Relaxed point defects in ScSnNi4 (F-43m)

Each is one defect in a periodic cell, named by the atoms that it adds and removes. Nearby atoms may have rearranged, and its site needn't be the most stable one. Unless it was free, the lattice is the bulk crystal's, which may come from another functional.

One interstitial C atom (CNi16Sc4Sn4, net moment 2.2 μB), relaxed in r2SCAN with the lattice free:
25
Lattice="0.063 0.063 -6.9099 6.973 0.1261 -6.973 0 -6.8469 -6.8469" pbc="T T T"
Ni 6.155 -5.869 -18.145
Sc 3.589 -6.685 -17.037
Sn 5.601 -4.673 -15.875
Ni 6.155 -2.404 -14.68
Ni 2.531 -5.943 -14.606
C 4.358 -5.916 -14.632
Sc 6.762 -6.685 -13.863
Sc 3.589 -3.512 -13.863
Ni 6.138 -4.136 -12.922
Ni 4.331 -5.943 -12.805
Sn 1.776 -5.165 -12.05
Sn 5.172 -1.588 -12.113
Ni 4.342 -4.182 -11.235
Ni 2.674 -2.464 -11.237
Ni 6.138 -0.779 -9.566
Ni 0.897 -5.995 -9.457
Ni 2.585 -4.199 -9.503
Ni 4.342 -2.467 -9.52
Sn 1.776 -1.651 -8.537
Ni 4.331 -0.896 -7.759
Ni 0.897 -4.245 -7.707
Ni 0.9 -2.527 -6.039
Ni 2.587 -0.841 -6.014
Ni 0.9 -0.816 -4.327
Sc 0.159 -3.268 -3.587
